Relaxed structures from a DFT study of interstitial Cu at the As core of the 90° Shockley partial in GaAs (F-43m)

They can include metastable forms and reference structures, such as a clean host or a free molecule. Learned potentials proposed many of the starting structures, and made any amorphous part.

The defect in the dipole's cell (As288CuGa288, charge -1), relaxed in r2SCAN:
577
Lattice="19.6274 -19.6999 0.0151 21.968 19.6999 -0.0305 0 0 16.0337" pbc="T T T"
Ga 22.724 -15.994 0.011
As 15.677 -13.532 0.009
As 22.622 -13.538 0.008
Ga 17.999 -12.711 0.012
As 10.984 -10.27 0.021
As 17.969 -10.251 0.009
Ga 20.289 -9.434 0.008
As 20.325 -6.976 0.009
As 27.191 -6.994 0
Ga 22.643 -6.15 0.007
Ga 29.495 -6.214 0.014
Ga 8.599 -6.12 0.014
Ga 15.704 -6.143 0.003
As 29.529 -3.767 0.002
As 8.509 -3.662 0.016
As 15.833 -3.687 0
As 22.767 -3.691 0.009
Ga 3.821 -2.864 0.008
Ga 18.193 -2.871 0.009
Ga 25.09 -2.864 0.004
As 18.535 -0.427 0.013
Ga 1.137 0.42 0.013
Ga 20.861 0.417 0.009
As 35.441 2.829 -0.013
As 21.133 2.868 0.002
As 14.353 2.999 -0.008
Ga 30.594 3.622 0.043
Ga 16.634 3.75 0.002
Ga 23.463 3.704 0
Ga 37.753 3.711 -0.017
As 30.598 6.107 0.006
As 16.706 6.183 -0.001
As 23.576 6.161 -0.003
Ga 32.944 6.933 0.003
Ga 18.999 6.991 -0.007
Ga 25.905 6.978 -0.002
As 12.127 9.417 -0.014
As 19.023 9.436 -0.014
As 25.945 9.44 -0.008
Ga 14.435 10.183 -0.004
Ga 21.319 10.264 -0.015
Ga 28.27 10.265 -0.003
As 14.417 12.61 0.012
As 28.248 12.728 -0.014
Ga 23.588 13.545 -0.021
Ga 31.838 -3.073 0.111
As 3.472 -0.413 0.074
Ga 7.916 0.399 0.056
Ga 13.88 0.618 0.274
As 32.351 -0.684 0.445
Ga 11.64 0.61 1.308
As 34.573 -0.648 1.577
Ga 12.179 -6.056 1.943
As 12.242 -3.573 1.853
Ga 35.084 -3.037 1.912
Ga 39.326 0.456 1.937
As 10.964 2.932 1.897
Ga 8.701 7.017 1.946
As 16.979 -16.805 2.015
Ga 19.288 -15.982 2.017
As 19.171 -13.529 2.015
As 26.045 -13.502 1.989
Ga 14.465 -12.756 2.017
Ga 21.477 -12.711 2.011
As 14.464 -10.271 2.01
As 21.442 -10.256 2.01
As 28.301 -10.253 1.99
Ga 30.606 -9.493 2.004
Ga 9.818 -9.399 2.025
Ga 16.799 -9.437 2.016
Ga 23.744 -9.425 2.009
As 30.593 -7.066 2.016
As 16.842 -6.968 2.021
As 23.774 -6.973 2.01
As 9.831 -6.905 2.014
Ga 32.902 -6.352 2.05
Ga 19.181 -6.153 2.016
Ga 26.079 -6.158 2.005
As 5.032 -3.669 2.021
As 19.314 -3.693 2.024
As 26.18 -3.703 2.011
Ga 21.656 -2.857 2.016
Ga 28.491 -2.909 2.021
Ga 14.683 -2.813 1.981
As 28.773 -0.454 1.996
As 21.994 -0.41 2.008
Ga 17.491 0.408 2.034
Ga 24.366 0.421 1.982
As 4.24 2.873 2
As 17.71 2.865 2.004
As 24.627 2.874 1.993
Ga 34.155 3.501 2.018
Ga 20.011 3.698 2.006
Ga 26.993 3.672 1.993
Ga 6.493 3.757 1.961
Ga 13.207 3.821 1.969
As 34.108 6.029 2.004
As 27.08 6.143 1.993
As 13.267 6.239 1.998
As 20.123 6.153 1.998
Ga 15.572 6.982 2.004
Ga 22.431 6.987 1.999
Ga 29.426 6.955 2.012
As 15.582 9.414 2.008
As 22.471 9.445 1.992
As 29.458 9.439 1.998
Ga 17.871 10.235 1.99
Ga 24.785 10.273 1.994
As 17.839 12.679 1.975
As 24.764 12.734 1.987
Ga 20.122 13.517 1.977
Ga 27.082 13.57 1.994
As 20.024 15.97 1.96
Ga 22.299 16.815 1.967
As 21.998 19.276 1.971
As 32.869 -3.95 2.107
Ga 7.352 -2.792 2.062
As 15.204 -0.403 2.061
Ga 4.665 0.426 2.064
As 31.689 2.77 2.086
As 7.045 -0.338 2.202
Ga 31.059 0.373 2.203
As 11.753 -0.365 3.634
Cu 34.068 -0.314 3.769
Ga 11.192 -2.754 3.913
Ga 9.856 3.806 3.925
As 9.846 6.237 3.941
As 20.444 -16.821 4.02
Ga 22.736 -15.99 4.022
As 15.684 -13.528 4.021
As 22.623 -13.538 4.016
Ga 18.006 -12.708 4.02
Ga 24.914 -12.71 4.009
As 10.979 -10.279 4.023
As 17.975 -10.253 4.016
As 24.873 -10.261 4.01
Ga 27.168 -9.451 4.001
Ga 13.298 -9.399 4.005
Ga 20.295 -9.433 4.015
As 20.335 -6.977 4.015
As 27.172 -7.012 4.012
As 13.322 -6.908 3.983
Ga 29.471 -6.25 4.021
Ga 15.677 -6.116 4.022
Ga 22.651 -6.143 4.015
Ga 8.676 -6.006 4.023
As 29.497 -3.82 4.034
As 36.244 -3.758 3.951
As 22.781 -3.689 4.016
As 15.775 -3.649 4.032
As 8.704 -3.498 4.029
Ga 3.794 -2.877 4.014
Ga 18.158 -2.854 4.02
Ga 25.103 -2.856 4.023
As 38.358 -0.456 3.973
As 3.463 -0.42 4.015
As 25.423 -0.409 4.026
Ga 1.15 0.426 3.994
Ga 14.05 0.394 4.048
Ga 20.856 0.418 4.025
As 35.463 2.822 4.041
As 14.28 2.868 3.956
As 21.145 2.87 4.004
As 28.122 2.863 4.027
As 7.574 3 3.99
Ga 16.575 3.68 4.001
Ga 23.476 3.703 4
Ga 37.769 3.725 3.999
As 16.679 6.134 4.005
As 30.577 6.118 4.034
As 23.59 6.165 3.997
Ga 32.931 6.922 4.001
Ga 12.136 7.023 3.999
Ga 18.978 6.96 4.001
Ga 25.92 6.99 3.996
As 12.131 9.449 4.002
As 19.011 9.411 3.993
As 25.967 9.46 3.993
Ga 14.444 10.199 4.02
Ga 21.308 10.248 3.995
Ga 28.298 10.302 3.999
As 14.429 12.623 4.041
As 21.276 12.703 3.987
As 28.307 12.786 3.992
Ga 16.694 13.494 3.975
Ga 23.576 13.532 3.987
As 23.466 15.987 3.978
Ga 18.88 16.768 3.974
Ga 31.774 -3.072 4.107
As 18.51 -0.41 4.076
Ga 27.768 0.421 4.05
Ga 30.516 3.641 4.077
As 31.87 -0.667 4.21
Ga 36.175 0.456 4.292
Ga 8.079 0.612 4.288
Ga 10.315 0.602 5.329
As 10.94 2.926 5.906
As 16.981 -16.828 6.031
Ga 19.286 -15.99 6.03
As 19.17 -13.534 6.026
As 26.046 -13.498 6.026
Ga 14.462 -12.749 6.021
Ga 21.477 -12.713 6.023
As 14.463 -10.268 6.006
As 21.441 -10.256 6.02
As 28.312 -10.25 6
Ga 30.613 -9.466 6.019
Ga 9.814 -9.403 6.024
Ga 16.799 -9.443 6.016
Ga 23.744 -9.422 6.012
As 16.845 -6.979 6.011
As 23.775 -6.969 6.02
As 30.612 -7.037 6.025
As 9.828 -6.909 6.024
Ga 19.18 -6.16 6.015
Ga 26.083 -6.15 6.019
Ga 12.173 -6.059 6.006
As 5.007 -3.699 6.01
As 19.309 -3.704 6.011
As 26.19 -3.695 6.033
As 12.228 -3.571 6.004
Ga 35.175 -2.951 5.989
Ga 21.645 -2.868 6.012
Ga 28.502 -2.879 6.043
Ga 7.313 -2.813 6.011
As 34.737 -0.562 6.029
As 21.961 -0.42 6.017
Ga 24.275 0.437 6.004
Ga 39.392 0.425 6.013
As 4.237 2.88 6.015
As 17.689 2.86 6.01
As 24.599 2.884 6.014
Ga 34.145 3.56 6.033
Ga 13.23 3.715 5.969
Ga 20.005 3.684 6.005
Ga 26.953 3.71 6.022
Ga 6.5 3.761 6.019
As 20.12 6.143 6.004
As 34.099 6.064 6.007
As 13.256 6.164 5.987
As 27.063 6.17 6.012
Ga 8.71 7.011 5.962
Ga 15.555 6.958 6.009
Ga 22.431 6.974 6.002
Ga 29.41 6.973 6.03
As 15.576 9.399 6.022
As 22.469 9.432 5.998
As 29.45 9.451 6.011
Ga 17.868 10.227 5.994
Ga 24.783 10.257 5.998
As 17.84 12.674 5.98
As 24.755 12.716 5.99
Ga 20.125 13.516 5.995
Ga 27.07 13.547 5.99
As 20.029 15.97 5.99
Ga 22.309 16.817 5.991
As 22.079 19.283 6.006
Ga 32.912 -6.27 6.057
As 32.923 -3.852 6.097
Ga 14.638 -2.785 6.057
As 6.762 -0.402 6.092
As 28.852 -0.435 6.095
Ga 4.485 0.417 6.055
Ga 17.316 0.415 6.074
As 31.705 2.786 6.093
As 14.923 -0.335 6.199
Ga 31.261 0.35 6.31
As 10.203 -0.389 7.636
Ga 10.818 -2.777 7.912
Ga 35.963 0.415 7.873
Ga 9.872 3.774 7.926
As 20.445 -16.824 8.037
Ga 22.731 -15.991 8.032
As 15.67 -13.536 8.025
As 22.628 -13.534 8.027
Ga 17.994 -12.712 8.027
Ga 24.909 -12.673 8.017
As 10.972 -10.269 8.032
As 17.964 -10.254 8.025
As 24.88 -10.231 8.018
Ga 13.303 -9.429 8.012
Ga 20.285 -9.436 8.023
Ga 27.183 -9.431 8.004
As 13.35 -6.953 7.989
As 20.318 -6.979 8.025
As 27.201 -6.986 8.017
Ga 22.634 -6.152 8.022
Ga 29.507 -6.206 8.028
Ga 8.598 -6.119 8.03
Ga 15.698 -6.147 8.017
As 29.569 -3.76 8.04
As 36.256 -3.82 7.993
As 8.508 -3.662 8.032
As 15.826 -3.691 8.013
As 22.747 -3.696 8.025
Ga 3.826 -2.868 8.032
Ga 18.184 -2.875 8.02
Ga 25.061 -2.861 8.02
As 18.521 -0.43 8.019
As 25.327 -0.408 8.023
As 38.258 -0.443 7.982
Ga 20.839 0.419 8.008
Ga 27.641 0.431 7.991
As 35.429 2.823 8.014
As 7.63 2.88 8
As 21.129 2.868 8.016
As 28.093 2.863 8.03
As 14.356 2.999 8.006
Ga 16.638 3.747 8.015
Ga 23.458 3.706 8.02
Ga 37.746 3.709 8
As 30.566 6.114 8.042
As 9.84 6.208 7.96
As 16.71 6.181 8.014
As 23.575 6.162 8.014
Ga 32.915 6.935 8.008
Ga 12.138 6.985 7.987
Ga 19.002 6.99 8.008
Ga 25.903 6.982 8.021
As 12.133 9.416 7.993
As 19.024 9.436 8.003
As 25.943 9.442 8.011
Ga 14.431 10.206 8.025
Ga 21.322 10.258 8.004
Ga 28.27 10.262 8.018
As 21.29 12.711 7.999
As 28.248 12.726 8.004
Ga 16.698 13.449 7.995
Ga 23.591 13.539 7.999
As 23.491 15.993 7.994
Ga 18.865 16.788 7.993
Ga 31.873 -3.02 8.139
As 3.496 -0.414 8.11
Ga 1.173 0.423 8.072
Ga 7.915 0.399 8.074
Ga 30.499 3.632 8.077
As 14.409 12.641 8.051
Ga 13.884 0.617 8.287
As 32.287 -0.616 8.478
Ga 11.643 0.609 9.322
As 34.675 -0.571 9.688
As 12.241 -3.573 9.868
As 10.966 2.931 9.912
As 16.978 -16.822 10.024
Ga 19.282 -15.986 10.033
As 19.166 -13.534 10.028
As 26.048 -13.502 10.006
Ga 14.456 -12.757 10.031
Ga 21.473 -12.714 10.027
As 14.459 -10.272 10.024
As 21.437 -10.26 10.024
As 28.309 -10.252 10.003
Ga 30.62 -9.502 10.011
Ga 9.813 -9.396 10.04
Ga 16.793 -9.44 10.032
Ga 23.739 -9.431 10.024
As 30.614 -7.078 10.016
As 16.834 -6.972 10.037
As 23.765 -6.98 10.024
As 9.829 -6.903 10.029
Ga 19.17 -6.158 10.032
Ga 26.071 -6.17 10.018
Ga 12.177 -6.056 9.958
As 5.036 -3.67 10.043
As 19.293 -3.698 10.04
As 26.156 -3.716 10.017
Ga 35.104 -2.98 9.968
Ga 21.627 -2.862 10.029
Ga 28.458 -2.917 10.022
Ga 14.682 -2.814 9.997
As 28.692 -0.46 9.976
As 21.901 -0.41 10.04
Ga 24.227 0.439 10.023
Ga 39.304 0.427 9.996
As 4.245 2.873 10.021
As 17.71 2.862 10.02
As 24.597 2.881 10.03
Ga 34.12 3.551 10.015
Ga 20.011 3.695 10.024
Ga 26.965 3.695 10.045
Ga 6.497 3.758 9.979
Ga 13.209 3.819 9.984
As 34.085 6.059 10.003
As 13.268 6.237 10.013
As 20.124 6.15 10.014
As 27.066 6.159 10.031
Ga 8.706 7.017 9.961
Ga 15.574 6.978 10.018
Ga 22.431 6.985 10.019
As 15.585 9.411 10.022
As 22.473 9.443 10.012
As 29.455 9.438 10.026
Ga 17.875 10.23 10.013
Ga 24.786 10.273 10.015
As 17.843 12.674 10.007
As 24.767 12.732 10.008
Ga 20.124 13.518 10.001
Ga 27.085 13.569 10.013
As 20.026 15.971 9.993
Ga 22.301 16.813 9.994
As 21.989 19.271 10.006
Ga 32.9 -6.286 10.092
Ga 7.356 -2.794 10.081
As 15.204 -0.404 10.078
Ga 4.676 0.427 10.097
Ga 17.492 0.405 10.051
As 31.67 2.744 10.093
Ga 29.417 6.954 10.053
As 32.862 -3.856 10.175
As 7.053 -0.338 10.226
Ga 30.992 0.338 10.317
As 11.756 -0.364 11.651
Ga 35.716 0.395 11.809
Ga 11.195 -2.754 11.93
As 38.109 -0.43 11.928
Ga 9.858 3.804 11.942
As 20.439 -16.825 12.036
Ga 22.731 -15.994 12.039
As 15.671 -13.549 12.028
As 22.617 -13.544 12.031
Ga 17.993 -12.722 12.03
Ga 24.908 -12.72 12.024
As 10.977 -10.269 12.038
As 17.967 -10.263 12.03
As 24.863 -10.275 12.025
Ga 27.159 -9.476 12.013
Ga 13.3 -9.395 12.02
Ga 20.286 -9.443 12.029
As 20.323 -6.986 12.029
As 27.155 -7.044 12.02
As 13.321 -6.905 11.999
Ga 29.465 -6.332 12.016
Ga 22.637 -6.155 12.026
Ga 15.676 -6.115 12.039
Ga 8.678 -6.008 12.042
As 29.451 -3.92 12.003
As 36.235 -3.756 11.993
As 22.751 -3.7 12.026
As 8.707 -3.499 12.048
Ga 3.796 -2.875 12.034
Ga 18.152 -2.855 12.043
Ga 25.064 -2.873 12.019
As 3.455 -0.42 12.039
As 25.322 -0.419 12.021
Ga 1.135 0.421 12.023
Ga 27.632 0.394 11.968
As 28.129 2.827 12.046
As 35.41 2.841 11.991
As 14.279 2.867 11.974
As 21.134 2.871 12.032
As 7.576 2.999 12.008
Ga 16.576 3.675 12.018
Ga 23.462 3.712 12.031
Ga 37.742 3.692 11.987
As 16.68 6.128 12.019
As 9.846 6.235 11.957
As 23.584 6.171 12.024
Ga 32.929 6.936 12.015
Ga 12.137 7.018 12.016
Ga 18.979 6.953 12.018
Ga 25.913 7.001 12.028
As 12.131 9.443 12.019
As 19.015 9.403 12.011
As 25.966 9.468 12.019
Ga 14.442 10.19 12.03
Ga 21.309 10.248 12.015
Ga 28.298 10.307 12.022
As 21.279 12.703 12.006
As 28.31 12.788 12.012
Ga 16.689 13.492 12.001
Ga 23.578 13.533 12.007
As 23.47 15.987 12
Ga 18.856 16.818 11.977
As 15.771 -3.649 12.051
As 18.489 -0.411 12.109
Ga 14.053 0.393 12.067
Ga 20.824 0.422 12.071
Ga 30.56 3.591 12.103
As 30.586 6.086 12.067
As 14.428 12.616 12.051
Ga 31.671 -3.054 12.179
Ga 8.086 0.612 12.308
As 31.14 -0.65 12.649
Ga 10.319 0.602 13.348
As 28.883 -0.618 13.802
As 34.811 -0.473 13.861
As 10.941 2.927 13.924
As 16.955 -16.828 14.03
Ga 19.268 -15.999 14.037
As 19.157 -13.543 14.039
As 26.043 -13.502 14.042
Ga 14.502 -12.709 14.032
Ga 21.466 -12.724 14.037
As 21.429 -10.268 14.036
As 28.307 -10.258 14.017
As 14.481 -10.24 14.021
Ga 30.61 -9.481 14.04
Ga 9.818 -9.405 14.046
Ga 16.813 -9.428 14.033
Ga 23.731 -9.442 14.027
As 30.602 -7.054 14.044
As 16.852 -6.968 14.029
As 23.754 -6.992 14.032
As 9.831 -6.911 14.045
Ga 19.186 -6.155 14.034
Ga 26.06 -6.197 14.027
Ga 12.175 -6.059 14.025
As 26.124 -3.751 14.027
As 5.01 -3.697 14.028
As 19.313 -3.7 14.032
As 12.229 -3.571 14.023
Ga 28.427 -3.021 13.992
Ga 21.649 -2.866 14.036
Ga 35.08 -2.94 13.983
Ga 7.316 -2.813 14.029
As 21.968 -0.418 14.048
Ga 24.284 0.438 14.038
Ga 39.246 0.414 13.963
As 4.235 2.878 14.031
As 17.684 2.86 14.033
As 24.608 2.884 14.034
Ga 13.23 3.716 13.988
Ga 19.999 3.684 14.031
Ga 26.97 3.698 14.024
Ga 34.223 3.679 14.029
Ga 6.499 3.759 14.036
As 20.116 6.143 14.026
As 34.149 6.144 14.018
As 13.254 6.165 14.006
As 27.071 6.161 14.03
Ga 15.555 6.949 14.022
Ga 8.708 7.005 13.979
Ga 22.425 6.978 14.025
Ga 29.418 6.969 14.045
As 15.579 9.387 14.028
As 22.468 9.435 14.018
As 29.454 9.448 14.028
Ga 17.87 10.218 14.008
Ga 24.781 10.263 14.019
As 17.844 12.663 13.991
As 24.755 12.72 14.01
Ga 20.12 13.529 14.003
Ga 27.07 13.55 14.008
As 20.014 15.987 13.988
Ga 22.295 16.827 13.998
As 21.981 19.286 13.991
Ga 32.905 -6.305 14.062
As 32.872 -3.879 14.103
Ga 14.638 -2.785 14.079
As 6.764 -0.402 14.108
Ga 4.487 0.417 14.069
Ga 17.31 0.416 14.106
As 31.898 2.81 14.111
As 14.919 -0.334 14.223
Ga 32.554 0.413 14.296
As 10.205 -0.389 15.654
Ga 10.819 -2.778 15.93
Ga 35.903 0.403 15.856
Ga 9.871 3.774 15.944
As 20.433 -16.824 16.043
Ga 24.904 -12.678 16.034
As 24.874 -10.236 16.034
Ga 13.313 -9.423 16.032
Ga 27.177 -9.438 16.021
As 13.355 -6.949 16.008
As 36.241 -3.811 15.96
As 25.49 -0.42 15.971
As 38.203 -0.442 16
Ga 27.876 0.419 15.957
As 7.629 2.88 16.016
As 28.181 2.86 16.001
As 9.838 6.208 15.979
Ga 12.134 6.986 16.008
As 21.287 12.718 16.008
Ga 16.694 13.45 15.989
As 23.486 16 16.001
Ga 18.852 16.792 15.995
